Relaxed crystal structures

Na4CuO3 (Cc), relaxed in r2SCANh:
{"group": "Cc", "cell": {"a": 11.03, "b": 5.674, "c": 8.005, "beta": 113.97}, "sites": [["Na", "4a", 0, 0.1554, 0], ["Na", "4a", 0.0976, 0.2821, 0.7206], ["Na", "4a", 0.174, 0.1678, 0.4035], ["Na", "4a", 0.4033, 0.1496, 0.8109], ["Cu", "4a", 0.2694, 0.3578, 0.1215], ["O", "4a", 0.1027, 0.4919, 0.9802], ["O", "4a", 0.2205, 0.0534, 0.1619], ["O", "4a", 0.4346, 0.494, 0.2084]]}

CuMoO4 (P-1), relaxed in r2SCAN+U:
{"group": "P-1", "cell": {"a": 6.303, "b": 8.012, "c": 9.735, "alpha": 103.58, "beta": 103.22, "gamma": 94.78}, "sites": [["Cu", "2i", 0.0727, 0.4727, 0.1664], ["Cu", "2i", 0.2162, 0.2359, 0.9343], ["Cu", "2i", 0.4052, 0.8042, 0.4953], ["Mo", "2i", 0.0845, 0.1209, 0.3899], ["Mo", "2i", 0.2849, 0.8757, 0.1502], ["Mo", "2i", 0.4344, 0.4593, 0.7258], ["O", "2i", 0.0023, 0.0744, 0.7719], ["O", "2i", 0.0447, 0.2826, 0.3055], ["O", "2i", 0.0631, 0.7025, 0.0229], ["O", "2i", 0.1381, 0.8931, 0.5262], ["O", "2i", 0.1991, 0.4531, 0.7958], ["O", "2i", 0.291, 0.023, 0.0503], ["O", "2i", 0.2925, 0.6584, 0.301], ["O", "2i", 0.3169, 0.244, 0.5578], ["O", "2i", 0.3485, 0.4116, 0.1144], ["O", "2i", 0.3741, 0.0311, 0.3445], ["O", "2i", 0.3966, 0.6012, 0.6194], ["O", "2i", 0.473, 0.2217, 0.8581]]}
